Relaxed structures: amorphous SiO2/HfO2 with an oxide layer of 75% Ga and 25% Zr

Each slab has the added oxide between SiO2 below and HfO2 above. Learned potentials melted, quenched and relaxed it. DFT then relaxed only its middle, for up to 12 steps.

A slab (Ga6Hf24O109Si24Zr2), relaxed in r2SCAN:
165
Lattice="10.5 0 0 0 10.5 0 0 0 29" pbc="T T F"
O 3.287 2.171 5.43
O 3.533 9.895 5.375
O 1.272 0.677 5.463
O 3.229 7.18 5.724
O 9.991 2.781 5.817
O 2.45 4.68 5.941
Si 2.821 0.724 5.978
O 5.011 3.895 6.118
O 9.232 0.253 6.167
Si 0.002 1.269 6.224
O 7.404 2.807 6.274
Si 3.462 3.5 6.337
Si 3.416 8.642 6.405
Si 2.376 6.126 6.635
Si 8.826 3.444 6.745
O 8.62 5.064 6.844
O 0.836 6.633 6.797
Si 6.089 3.212 7.122
O 1.993 8.897 7.201
O 4.726 8.61 7.338
O 7.237 9.408 7.292
O 6.768 6.92 7.538
Si 8.752 9.887 7.466
O 3.221 0.674 7.584
O 9.786 8.64 7.638
Si 0.744 7.982 7.727
O 0.48 1.343 7.784
O 5.498 1.942 7.944
O 3.233 3.182 7.936
Si 7.53 5.58 7.96
Si 6.188 8.374 7.956
O 6.457 4.384 8.173
O 3.021 6.167 8.15
O 9.069 2.975 8.287
Si 3.953 1.817 8.485
O 8.807 0.345 8.785
Si 9.789 1.639 8.844
O 1.095 7.548 9.259
O 8.363 5.843 9.354
Si 2.632 7.064 9.477
O 6.126 8.525 9.557
O 3.508 8.422 9.705
O 3.656 1.599 10.043
O 10.294 1.625 10.376
Si 4.865 8.731 10.545
O 7.84 3.674 10.706
O 2.882 6.192 10.809
Si 8.216 5.255 10.851
O 4.953 10.191 11.178
Si 4.446 1.192 11.409
O 5.649 2.248 11.456
O 6.935 5.946 11.551
Si 7.092 2.796 11.848
O 4.857 7.68 11.764
Si 9.683 1.559 11.864
O 9.488 5.431 11.881
O 8.058 1.5 11.985
Si 3.795 6.529 12.098
O 10.067 3.009 12.509
O 4.594 5.122 12.529
O 3.582 1.244 12.773
O 1.464 4.824 12.771
Si 10.418 4.55 12.895
Si 6.248 5.36 12.902
O 10.266 0.68 13.077
O 6.882 3.848 13.096
O 3.049 6.801 13.475
O 6.299 6.446 14.029
Zr 2.99 4.594 14.16
Si 3.406 1.746 14.32
O 2.048 2.7 14.377
O 9.992 4.257 14.523
Zr 10.06 2.042 14.587
O 4.507 2.944 14.615
O 0.763 8.493 14.747
O 5.923 10.47 14.896
Ga 2.161 7.446 14.973
O 8.223 1.49 15.13
O 1.697 5.647 15.352
O 3.309 0.677 15.513
Si 7.348 0.188 15.625
O 8.423 9.44 15.618
O 4.244 5.265 15.69
Ga 5.757 6.504 15.779
O 0.504 1.037 15.962
O 3.403 8.235 16.026
Ga 4.744 9.571 16.019
Ga 5.268 3.689 16.227
Ga 0.274 4.851 16.178
Hf 10.41 9.447 16.181
O 6.719 5.005 16.276
O 6.083 8.153 16.497
O 1.192 3.475 17.15
Hf 2.129 1.483 17.232
O 6.946 0.18 17.251
O 9.64 5.409 17.406
O 9.841 7.93 17.352
O 3.716 3.073 17.542
O 6.295 2.965 17.584
O 1.477 9.871 17.569
O 1.649 6.633 17.749
Hf 7.883 8.579 17.74
O 4.129 10.046 17.735
O 8.923 2.871 17.918
Hf 7.758 4.624 18.009
O 9.267 10.325 17.955
O 4.208 6.517 18.135
Hf 2.729 4.922 18.172
Hf 2.841 8.276 18.18
O 7.453 6.671 18.277
Ga 8.043 1.301 18.441
O 1.183 1.496 18.984
Hf 10.439 6.675 19.081
Hf 5.138 3.004 19.32
Hf 10.421 3.187 19.324
O 6.56 8.734 19.301
O 1.16 4.838 19.431
Hf 5.702 6.787 19.424
Hf 0.139 10.043 19.404
Hf 5.266 10.289 19.399
O 6.315 4.785 19.463
O 6.539 1.374 19.567
O 1.289 8.32 19.556
O 3.953 1.368 19.804
O 3.777 4.551 19.8
O 9.124 4.849 19.792
O 4.059 8.44 19.818
O 9.234 8.373 19.764
O 9.311 1.354 19.915
O 5.115 6.607 21.447
O 5.114 3.106 21.451
O 10.366 3.1 21.467
O 10.366 6.603 21.468
O 5.113 10.109 21.45
O 10.364 10.099 21.464
O 2.588 3.106 21.649
O 2.585 6.606 21.644
O 2.586 10.103 21.646
O 7.84 3.109 21.655
O 7.842 6.611 21.656
O 7.838 10.112 21.657
Hf 3.705 1.355 21.932
Hf 3.704 4.858 21.931
Hf 3.704 8.355 21.929
Hf 8.956 8.361 21.95
Hf 8.956 1.359 21.951
Hf 8.957 4.858 21.951
Hf 1.125 3.102 23.046
Hf 6.366 3.11 23.038
Hf 1.124 6.603 23.046
Hf 6.366 6.61 23.036
Hf 1.124 10.101 23.044
Hf 6.365 10.111 23.039
O 5.075 1.362 23.407
O 10.334 1.352 23.42
O 5.074 4.863 23.405
O 10.329 4.851 23.424
O 5.074 8.36 23.403
O 10.329 8.359 23.423
O 2.276 1.352 23.463
O 7.516 1.362 23.474
O 2.272 4.857 23.463
O 7.514 4.86 23.468
O 2.273 8.35 23.464
O 7.514 8.362 23.469

A slab (Ga6Hf24O109Si24Zr2), relaxed in r2SCAN:
165
Lattice="10.5 0 0 0 10.5 0 0 0 29" pbc="T T F"
O 6.418 1.572 5.488
O 6.151 4.342 5.514
O 4.098 6.416 5.489
O 1.29 6.825 5.533
O 9.166 7.465 5.633
O 8.534 3.008 5.661
O 7.341 9.453 5.795
O 0.769 2.7 6.06
Si 6.956 3.012 6.057
O 10.021 4.987 6.123
Si 5.498 5.743 6.121
O 6.619 6.899 6.065
O 4.811 10.078 6.053
Si 6.309 0.128 6.247
Si 2.75 7.057 6.228
Si 10.364 6.546 6.263
Si 7.791 7.989 6.348
O 2.642 0.963 6.518
Si 9.867 3.431 6.468
O 2.774 8.665 6.459
Si 3.431 10.082 6.882
Si 2.055 2.389 7.016
O 3.116 3.634 7.037
O 5.06 5.32 7.628
O 2.64 6.227 7.622
O 6.863 2.955 7.691
O 6.517 0.387 7.832
O 10.346 6.828 7.875
O 9.66 3.035 8.043
Si 3.524 4.917 7.981
O 8.091 8.083 7.956
O 3.594 10.123 8.488
O 1.585 2.335 8.574
Si 6.589 1.735 8.718
Si 9.029 7.041 8.795
O 8.13 5.674 8.969
Si 0.242 2.967 9.245
O 5.166 1.535 9.527
O 3.616 4.647 9.6
Si 4.407 0.1 9.783
O 7.753 1.518 9.812
O 0.354 4.448 9.917
O 9.444 7.775 10.141
O 5.327 9.304 10.166
O 10.208 2.001 10.4
Si 7.403 5.6 10.442
O 6.161 4.571 10.55
O 1.203 8.972 10.739
O 6.645 7.011 10.763
O 3.279 0.258 10.918
Si 8.773 1.679 11.041
Si 4.549 4.587 10.954
Si 6.214 8.487 11.216
Si 0.072 7.954 11.272
Si 10.366 5.041 11.36
O 8.727 5.328 11.387
O 7.564 9.302 11.418
O 0.616 6.472 11.605
O 4.328 3.163 11.7
Si 2.202 9.851 11.691
O 8.128 2.817 11.977
O 4.197 5.793 12.022
O 9.159 0.533 12.11
O 1.328 0.382 12.535
O 0.433 4.047 12.481
O 5.674 0.906 12.621
O 9.823 8.545 12.608
O 2.918 8.719 12.604
Si 8.605 9.614 12.586
O 5.516 8.463 12.729
Si 4.965 2.336 12.935
Hf 3.828 7.229 13.394
Si 7.707 3.044 13.508
O 6.118 3.347 13.602
Ga 5.912 10.013 13.784
O 3.818 2.055 14.03
O 8.663 4.284 14.008
O 7.794 9.689 13.998
Ga 0.846 0.406 14.211
Ga 0.133 3.719 14.186
O 8.145 1.873 14.508
O 2.26 7.179 14.787
O 0.912 2.203 14.907
O 4.815 7.768 15.147
O 2.151 10.207 15.342
O 2.683 4.431 15.37
O 10.044 10.398 15.45
O 5.886 0.132 15.521
Ga 8.618 5.402 15.467
O 7.643 6.858 15.541
O 0.004 5.043 15.558
Zr 3.102 2.609 15.74
Hf 8.092 0.447 15.847
Ga 1.736 5.803 16.05
Hf 2.976 8.524 16.278
Hf 6.197 7.55 16.616
O 4.812 2.774 16.834
O 8.245 4.191 16.827
Zr 0.888 0.538 17.024
O 7.587 9.216 17.05
O 3.122 0.974 17.219
O 7.012 1.701 17.215
Ga 6.39 3.665 17.184
O 2.849 6.726 17.244
O 5.793 5.563 17.304
O 9.486 1.558 17.367
O 4.645 9.071 17.353
O 1.399 2.587 17.546
O 1.276 9.007 17.47
Hf 5.178 0.517 17.573
Hf 10.143 3.678 17.648
O 0.957 5.124 17.936
O 6.866 7.346 18.798
Hf 2.587 5.727 19.048
O 6.598 0.223 19.14
O 1.222 0.446 19.145
Hf 7.974 1.823 19.058
Hf 2.675 1.901 19.122
O 6.626 3.655 19.077
Hf 7.838 9.079 19.064
Hf 6.052 5.645 19.338
O 9.393 3.429 19.436
O 9.508 7.953 19.393
Hf 0.81 8.872 19.429
O 4.116 0.633 19.488
O 3.464 3.822 19.512
O 4.337 6.699 19.542
O 9.117 0.185 19.622
O 1.563 7.185 19.779
O 2.633 2.007 21.216
O 7.883 2.007 21.219
O 2.633 5.509 21.217
O 7.883 5.508 21.219
O 2.634 9.007 21.216
O 7.883 9.005 21.218
O 5.162 2.006 21.415
O 10.411 2.004 21.419
O 5.162 5.505 21.413
O 10.411 5.504 21.417
O 5.161 9.007 21.413
O 10.412 9.005 21.416
Hf 4.051 0.257 21.701
Hf 9.3 0.252 21.704
Hf 4.05 3.757 21.7
Hf 9.299 3.753 21.705
Hf 4.049 7.256 21.699
Hf 9.299 7.253 21.704
Hf 1.387 2.004 22.804
Hf 6.636 2.005 22.804
Hf 1.387 5.503 22.804
Hf 6.636 5.505 22.804
Hf 1.388 9.002 22.803
Hf 6.635 9.005 22.803
O 0.242 0.253 23.229
O 2.684 0.256 23.173
O 5.491 0.257 23.226
O 7.932 0.254 23.176
O 0.241 3.754 23.232
O 2.682 3.756 23.172
O 5.491 3.757 23.227
O 7.932 3.757 23.178
O 0.243 7.254 23.229
O 2.683 7.256 23.175
O 5.491 7.256 23.226
O 7.932 7.256 23.178

A slab (Ga6Hf24O109Si24Zr2), relaxed in r2SCAN:
165
Lattice="10.5 0 0 0 10.5 0 0 0 29" pbc="T T F"
O 5.259 4.156 5.438
O 2.559 4.74 5.368
O 4.433 6.752 5.382
O 10.474 4.151 5.705
Si 4.066 5.213 5.816
O 2.59 8.597 5.815
O 5.955 1.586 5.923
O 5.133 9.379 5.878
O 7.864 3.404 6.116
O 10.284 9.016 6.093
Si 4.122 8.143 6.221
Si 6.244 3.152 6.302
Si 1.242 4.993 6.32
O 0.971 6.608 6.351
O 7.634 10.082 6.379
Si 6.064 0.06 6.536
Si 1.165 8.214 6.522
Si 9.262 3.897 6.78
Si 8.955 9.348 7.019
O 3.843 5.244 7.415
O 9.126 5.378 7.422
O 8.441 7.936 7.592
O 5.896 3.523 7.848
O 4.256 7.725 7.819
O 1.379 4.453 7.872
O 5.434 0.229 8.036
O 9.848 2.943 7.995
O 1.408 8.662 8.056
O 6.817 6.023 8.196
O 9.446 10.3 8.232
Si 8.358 6.497 8.272
Si 3.867 6.323 8.609
Si 6.134 4.733 8.909
Si 0.545 3.571 8.969
O 2.41 6.613 9.176
O 1.567 2.461 9.486
Si 1.976 8.143 9.452
Si 5.914 0.625 9.581
O 4.848 5.489 9.604
O 7.535 0.666 9.724
O 3.189 9.136 9.702
Si 9.056 0.036 9.826
O 8.9 6.502 9.826
O 7.115 4.204 10.077
O 5.298 2.004 10.242
O 10.376 4.394 10.171
O 10.285 0.898 10.463
O 5.233 10.091 10.655
Si 1.23 1.581 10.797
O 1.14 8.115 10.849
Si 9.574 5.536 10.937
O 8.926 9.329 10.933
Si 3.618 9.941 11.006
O 2.537 0.681 11.108
O 2.707 6.124 11.558
Si 7.004 4.428 11.678
Si 5.111 2.385 11.832
O 0.978 2.656 11.968
O 6.038 5.639 12.04
Si 1.459 6.992 12.011
O 3.937 3.426 12.055
O 8.529 4.919 12.1
O 0.01 6.232 12.051
O 6.544 3.027 12.333
O 3.512 9.119 12.353
Si 8.806 9.188 12.576
Ga 3.498 5.019 12.729
O 4.784 1.091 12.81
O 8.275 7.678 12.951
O 7.712 10.286 13.079
O 10.261 9.41 13.325
Ga 5.965 10.159 13.428
Si 1.107 3.151 13.482
Ga 6.036 6.667 13.515
O 1.735 7.349 13.594
O 1.917 4.564 13.705
O 5.568 8.39 13.747
Ga 8.827 6.212 13.887
O 4.25 6.178 13.97
Hf 3.527 8.23 14.149
O 1.826 1.942 14.296
O 10.194 3.207 14.266
Ga 3.421 1.016 14.421
O 2.234 9.899 14.589
Si 0.567 9.65 14.746
O 7.182 5.96 14.779
O 5.062 0.049 15.045
O 10.128 5.901 15.027
O 10.369 0.395 15.48
Zr 1.468 5.959 15.481
O 3.994 2.301 15.614
O 0.392 8.424 15.807
Hf 0.224 2.245 15.945
O 6.618 3.354 15.867
O 3.085 7.534 15.978
Hf 5.93 1.611 16.254
O 1.536 4.018 16.307
Hf 6.269 5.206 16.566
O 4.352 4.83 17.063
O 5.634 7.244 17.235
O 7.226 0.468 17.348
Hf 3.271 3.225 17.288
O 9.491 2.438 17.511
O 1.344 6.581 17.532
O 1.619 1.7 17.579
O 8.702 7.68 17.796
Hf 0.162 8.36 17.819
O 4.937 2.041 17.908
Hf 3.703 7.879 17.865
O 7.527 5.078 18.014
Hf 6.873 8.524 18.265
O 2.07 9.224 18.317
O 4.884 9.442 18.38
Ga 0.348 3.194 18.622
O 10.129 10.08 18.694
O 2.138 3.928 18.924
Zr 8.524 0.941 19.035
Hf 1.602 0.48 19.237
O 10.192 4.758 19.259
Hf 8.636 6.095 19.254
Hf 5.367 0.692 19.372
Hf 1.572 5.786 19.385
O 3.25 6.96 19.576
O 7.133 9.958 19.627
O 10.493 7.238 19.699
O 3.382 1.277 19.758
O 10.49 1.83 19.82
O 6.944 1.991 19.783
O 7.013 7.248 19.764
O 1.661 0.658 21.432
O 5.159 0.659 21.432
O 8.662 0.659 21.433
O 1.659 5.909 21.431
O 5.16 5.91 21.431
O 8.662 5.909 21.43
O 1.66 3.184 21.624
O 5.16 3.185 21.627
O 8.658 3.185 21.624
O 1.659 8.436 21.623
O 5.16 8.436 21.626
O 8.66 8.435 21.624
Hf 3.41 2.069 21.915
Hf 6.909 2.07 21.916
Hf 10.409 2.07 21.914
Hf 3.409 7.321 21.913
Hf 6.909 7.321 21.913
Hf 10.409 7.32 21.913
Hf 1.66 4.655 23.014
Hf 5.16 4.656 23.014
Hf 8.66 4.656 23.014
Hf 1.66 9.905 23.015
Hf 5.161 9.906 23.016
Hf 8.661 9.905 23.016
O 3.41 0.699 23.39
O 6.91 0.698 23.389
O 10.411 0.7 23.39
O 3.41 3.509 23.44
O 6.909 3.508 23.442
O 10.409 3.508 23.437
O 3.409 5.95 23.387
O 6.912 5.949 23.387
O 10.409 5.95 23.387
O 3.409 8.758 23.439
O 6.91 8.757 23.441
O 10.41 8.758 23.439

A slab (Ga6Hf24O109Si24Zr2), relaxed in r2SCAN:
165
Lattice="10.5 0 0 0 10.5 0 0 0 29" pbc="T T F"
O 8.712 0.802 5.356
O 3.571 0.845 5.523
O 0.924 1.578 5.471
O 3.072 6.178 5.512
O 9.361 3.34 5.598
O 2.744 3.464 5.612
O 8.337 8.736 5.798
O 6.132 10.405 5.754
Si 9.87 1.815 5.936
O 0.664 5.128 5.919
Si 2.43 1.911 6.04
O 8.807 6.131 6.008
O 4.128 8.732 5.982
Si 7.721 10.218 6.1
Si 2.249 4.91 6.16
Si 9.651 4.77 6.342
Si 4.583 10.281 6.281
Si 3.612 7.319 6.568
Si 8.448 7.494 6.838
O 4.711 6.505 7.447
O 9.931 1.533 7.539
O 7.008 7.413 7.532
O 2.352 7.602 7.578
O 2.51 1.845 7.667
O 7.852 10.403 7.712
O 2.392 4.998 7.785
O 4.439 0.126 7.884
O 9.295 4.494 7.914
O 9.434 7.773 8.116
O 7.606 2.42 8.208
O 6.715 4.896 8.296
Si 6.062 6.389 8.307
Si 8.604 1.15 8.393
Si 2.115 6.365 8.617
Si 3.667 1.329 8.686
Si 7.96 3.932 8.667
O 4.771 2.489 9.062
O 0.637 6.389 9.277
Si 9.883 7.337 9.579
O 9.114 0.917 9.894
O 5.755 6.619 9.871
O 2.925 0.8 10.013
O 2.98 6.495 9.985
O 8.244 3.898 10.237
O 8.734 6.52 10.381
O 10.168 8.625 10.533
Si 5.498 2.507 10.571
O 6.794 1.523 10.668
O 5.673 4.078 10.946
O 0.208 3.64 11.043
Si 8.229 1.064 11.248
Si 5.638 5.693 11.203
Si 9.182 3.686 11.52
Si 3.118 1.271 11.556
Si 2.842 6.464 11.611
O 4.649 1.741 11.72
O 2.381 2.652 11.889
Si 8.398 6.353 11.978
Si 9.611 9.005 12.023
O 8.441 10.145 12
O 4.331 6.05 12.058
O 8.756 2.273 12.197
Si 1.308 3.784 12.229
O 1.859 5.306 12.167
O 6.821 6.186 12.178
O 2.393 7.886 12.254
O 2.743 0.035 12.488
O 9.028 4.958 12.513
O 8.992 7.662 12.709
O 0.369 9.502 12.898
Si 1.975 9.233 13.07
O 0.666 3.423 13.661
O 2.293 9.178 14.649
O 4.027 6.237 14.857
O 7.052 4.806 14.978
Ga 5.34 5.124 15.157
O 7.689 1.753 15.396
O 7.042 9.355 15.531
Zr 0.857 3.178 15.612
O 2.209 1.581 15.656
Ga 7.991 3.451 15.656
O 1.917 4.723 15.905
Ga 8.186 0.162 16.077
O 10.184 0.496 16.25
Ga 3.824 2.194 16.232
O 4.701 3.805 16.272
O 9.609 4.025 16.28
Hf 2.681 6.577 16.271
Ga 5.437 9.39 16.319
O 4.845 0.688 16.45
Zr 1.511 9.989 16.358
O 1.109 7.936 16.607
O 4.225 8.045 16.82
O 2.848 10.192 17.945
O 8.325 10.171 17.932
O 0.714 2.627 17.966
O 3.339 5.829 18.025
O 3.434 2.528 18.124
O 0.771 5.921 18.129
O 8.767 6.105 18.149
O 8.652 2.616 18.241
O 5.876 6.082 18.154
O 5.905 2.526 18.288
Hf 10.228 7.632 18.342
O 5.712 9.497 18.273
O 0.404 9.618 18.318
Hf 9.948 4.331 18.435
Hf 9.936 0.969 18.473
Hf 4.848 4.308 18.452
Hf 4.777 0.828 18.589
Ga 4.904 7.707 18.614
Hf 7.392 6.114 19.646
Hf 2.089 2.58 19.659
Hf 7.334 2.564 19.746
Hf 2.153 5.984 19.685
Hf 2.014 9.633 19.705
Hf 7.373 9.58 19.674
O 0.946 0.926 19.929
O 0.988 4.267 19.932
O 6.297 4.363 19.921
O 1.052 7.741 19.854
O 3.548 7.873 19.941
O 6.251 0.777 20.025
O 6.323 7.815 19.967
O 8.864 7.987 19.966
O 3.568 4.314 20.096
O 8.805 4.372 20.131
O 3.49 0.809 20.171
O 8.79 0.827 20.171
O 2.426 2.589 21.788
O 7.68 2.607 21.787
O 2.431 6.078 21.794
O 7.683 6.107 21.786
O 2.425 9.602 21.797
O 7.677 9.596 21.795
O 4.955 2.598 21.975
O 10.203 2.6 21.989
O 4.956 6.095 21.977
O 10.21 6.101 21.986
O 4.949 9.599 21.991
O 10.204 9.598 22.002
Hf 3.834 0.85 22.277
Hf 9.091 0.85 22.28
Hf 3.835 4.345 22.272
Hf 9.09 4.353 22.273
Hf 3.842 7.844 22.275
Hf 9.09 7.848 22.285
Hf 1.174 2.596 23.376
Hf 6.419 2.603 23.368
Hf 1.174 6.092 23.378
Hf 6.424 6.098 23.368
Hf 1.175 9.596 23.385
Hf 6.422 9.6 23.376
O 7.71 0.857 23.742
O 2.464 4.336 23.748
O 7.711 4.357 23.738
O 2.466 7.84 23.742
O 2.465 0.849 23.754
O 0.023 0.851 23.81
O 5.272 0.855 23.801
O 5.269 4.349 23.797
O 0.021 4.351 23.806
O 0.026 7.843 23.815
O 5.275 7.846 23.799
O 7.714 7.849 23.751

A slab (Ga6Hf24O109Si24Zr2), relaxed in r2SCAN:
165
Lattice="10.5 0 0 0 10.5 0 0 0 29" pbc="T T F"
O 4.519 5.859 5.324
O 4.384 8.617 5.426
O 6.736 7.377 5.463
O 4.951 3.143 5.659
O 8.844 5.83 5.802
Si 5.155 7.275 5.847
O 5.227 0.574 5.861
O 8.979 3.137 6
O 2.621 10.382 6.113
O 0.638 4.596 6.258
Si 4.517 4.554 6.315
Si 4.161 9.939 6.332
Si 8.043 7.101 6.398
O 8.569 0.456 6.507
Si 9.541 4.578 6.517
O 9.036 8.365 6.46
O 1.422 2.11 6.568
Si 5.426 1.963 6.676
Si 8.461 1.982 7.022
O 3.075 4.313 7.009
Si 1.598 0.597 7.149
Si 1.624 3.633 7.122
O 6.899 2.22 7.241
Si 9.264 9.726 7.297
O 0.322 10.137 7.341
O 5.689 4.797 7.422
O 5.017 7.252 7.474
O 7.51 6.721 7.896
O 4.508 1.939 8.03
O 4.37 9.854 7.972
O 9.303 4.631 8.151
Si 6.006 6.187 8.194
O 9.339 2.092 8.404
O 2.257 0.732 8.627
O 1.1 3.578 8.675
Si 3.866 0.668 8.813
O 8.564 9.489 8.764
Si 10.008 3.449 9.036
O 5.451 5.869 9.657
O 4.362 0.909 10.324
Si 8.357 9.184 10.328
O 9.931 3.814 10.612
O 7.285 7.986 10.721
O 7.842 0.111 10.845
O 4.671 3.599 11.002
Si 4.687 5.239 10.967
O 9.773 8.776 11.044
O 8.023 5.463 11.068
O 3.187 5.76 11.237
Si 4.729 2.028 11.466
Si 9.46 4.988 11.623
Si 7.094 6.66 11.661
O 10.332 6.375 11.863
O 6.247 1.819 11.997
O 5.681 5.985 12.033
Si 7.375 0.698 12.275
Si 10.336 7.965 12.325
O 3.684 1.633 12.637
Ga 2.671 6.612 12.735
O 1.425 8.118 12.741
O 8.687 1.192 13.094
O 9.397 4.408 13.149
O 7.746 6.999 13.147
O 6.745 9.934 13.077
O 3.98 7.707 13.329
O 1.534 2.876 13.403
O 1.338 0.337 13.589
Si 2.462 1.592 13.688
O 9.684 8.668 13.697
O 1.991 5.629 14.153
Ga 8.162 5.483 14.276
O 6.505 4.755 14.368
Zr 7.564 8.796 14.423
Ga 1.439 9.105 14.432
Zr 9.927 0.869 14.615
Hf 0.623 4.158 14.592
Si 4.306 7.95 14.857
O 3.039 1.541 15.193
O 6.738 2.235 15.196
O 5.801 8.395 15.169
O 3.217 9.169 15.309
O 10.178 2.554 15.414
O 9.686 5.448 15.362
O 8.083 0.025 15.621
Si 6.324 3.744 15.604
O 1.024 7.626 15.664
O 4.123 6.642 15.808
O 7.98 7.203 15.819
O 0.506 10.054 15.931
Ga 2.343 6.248 16.058
Ga 9.795 7.067 16.168
Ga 3.737 0.275 16.258
Si 6.915 1.03 16.282
O 4.945 3.822 16.449
O 5.507 0.326 16.549
O 1.512 4.603 16.542
O 7.45 4.401 16.619
Hf 6.497 6.488 17.274
Hf 1.219 9.073 17.56
O 7.399 1.717 17.681
O 2.421 7.386 17.759
O 10.055 7.769 17.839
O 6.463 8.28 17.903
O 2.869 10.338 17.876
O 2.939 2.474 18.067
O 9.967 2.466 18.154
Hf 1.18 3.617 18.366
Hf 8.337 3.86 18.366
Hf 4.447 3.956 18.382
O 4.859 5.927 18.416
O 7.954 5.918 18.543
O 6.352 3.643 18.932
O 10.184 4.884 19.01
O 0.479 10.181 19.054
O 2.653 4.822 19.212
O 5.098 0.151 19.51
Hf 3.08 1.109 19.533
Hf 3.098 6.768 19.526
Hf 6.472 1.665 19.603
Hf 9.718 6.798 19.575
O 7.875 0.096 19.705
Hf 9.756 1.074 19.656
Hf 6.421 9.018 19.663
O 1.238 2.226 20.057
O 4.505 2.53 20.077
O 8.291 2.646 20.145
O 1.166 7.509 20.075
O 4.646 7.989 20.14
O 8.165 7.954 20.174
O 2.923 1.269 21.775
O 6.415 1.267 21.777
O 9.91 1.267 21.777
O 2.92 6.525 21.75
O 6.413 6.521 21.755
O 9.911 6.522 21.751
O 2.922 9.052 21.949
O 9.92 9.051 21.95
O 2.92 3.796 21.96
O 6.415 3.793 21.971
O 9.916 3.793 21.966
O 6.425 9.05 21.952
Hf 1.171 7.936 22.229
Hf 4.671 7.933 22.23
Hf 8.17 7.932 22.233
Hf 1.168 2.681 22.258
Hf 4.667 2.678 22.263
Hf 8.165 2.679 22.264
Hf 2.919 5.274 23.339
Hf 6.415 5.274 23.346
Hf 9.917 5.273 23.341
Hf 2.923 0.011 23.353
Hf 6.422 0.011 23.356
Hf 9.92 0.011 23.355
O 1.169 1.307 23.728
O 4.669 1.306 23.737
O 8.165 1.308 23.738
O 1.167 6.565 23.701
O 4.665 6.565 23.708
O 8.165 6.566 23.709
O 1.169 4.126 23.776
O 4.664 4.123 23.783
O 8.167 4.126 23.781
O 1.172 9.363 23.767
O 4.673 9.362 23.767
O 8.174 9.363 23.772
